Relaxed surfaces of AuAsTe (C2/c)

Miller indices refer to the conventional cell with roughly a = 11.7 Å, b = 4.4 Å, c = 12.1 Å, beta = 106.0°. A slab's termination, or an adsorbate's site, needn't be the most stable one. Unless it was free, the lattice is the bulk crystal's, which may come from another functional.

A (110) slab (12 As, 12 Au and 12 Te atoms), relaxed in r2SCAN+rVV10:
36
Lattice="6.193 0 0 -2.8584 11.6998 0 0 0 25.1677" pbc="T T F"
Te 2.236 7.44 6.932
Au 2.636 10.005 7.501
As -0.574 4.751 7.61
As 5.942 0.782 7.656
Te 3.513 1.545 8.204
Au -0.234 7.178 8.157
Au 3.436 4.187 8.666
Te -0.156 9.838 8.777
As 3.659 6.656 9.015
Te 0.888 3.953 9.662
As -2.516 10.509 9.75
Au 0.734 1.268 9.915
Te 0.829 7.26 11.261
Au 1.071 9.969 11.269
As 4.338 0.748 11.532
As 4.126 4.48 11.834
Au 4.47 6.916 12.276
Te 1.909 1.364 12.361
Te -1.75 9.56 12.807
Au 1.882 4.008 12.892
As 2.226 6.444 13.333
As 2.014 10.176 13.636
Au 5.281 0.955 13.899
Te -0.67 3.664 13.907
Au -0.575 9.656 15.253
As 2.675 0.415 15.417
Te -0.729 6.971 15.506
As 2.693 4.268 16.153
Te 0.315 1.086 16.39
Au 2.916 6.737 16.502
Au 0.393 3.746 17.011
Te 2.839 9.379 16.964
As 0.41 10.142 17.511
As 0.733 6.173 17.557
Au 3.716 0.919 17.667
Te 4.116 3.484 18.235

A (111) slab (12 As, 12 Au and 12 Te atoms), relaxed in r2SCAN+rVV10 with the first 13 atoms held:
36
Lattice="6.193 0 0 -1.2707 12.7713 0 0 0 26.4107" pbc="T T F"
Te 0.898 3.384 11.37
As 3.821 6.224 11.728
As 3.069 12.485 12.005
Te -0.132 9.348 12.308
Te 1.879 0.028 12.877
As 3.6 9.662 13.18
As 4.118 3.152 13.458
Te 0.849 5.992 13.815
Au 1.872 2.345 14.296
Au 4.008 11.893 14.279
Au 4.48 5.333 14.666
Au 1.073 8.556 14.683
Te 5.503 1.686 15.147
As -0.03 1.36 8.223
Te 3.714 2.297 8.394
Au 3.163 12.388 8.351
Te 1.251 10.601 8.472
As -1 11.382 9.578
As 5.676 4.889 9.716
Te 2.413 7.615 9.987
Au 0.757 0.868 10.539
Au 3.444 4.036 10.503
Au -0.108 7.02 10.947
Au 2.607 10.197 10.922
As 2.256 4.524 15.517
As 1.425 10.837 15.569
Te 4.454 7.617 16.136
Te -0.966 11.088 16.625
As 2.046 8.194 16.951
As 2.659 1.278 17.275
Au 2.472 10.493 17.848
Te -0.255 4.531 17.904
Au 0.395 0.615 18.066
Au 3.554 3.461 18.145
Te 4.118 0.043 19.126
As 1.253 2.771 19.126
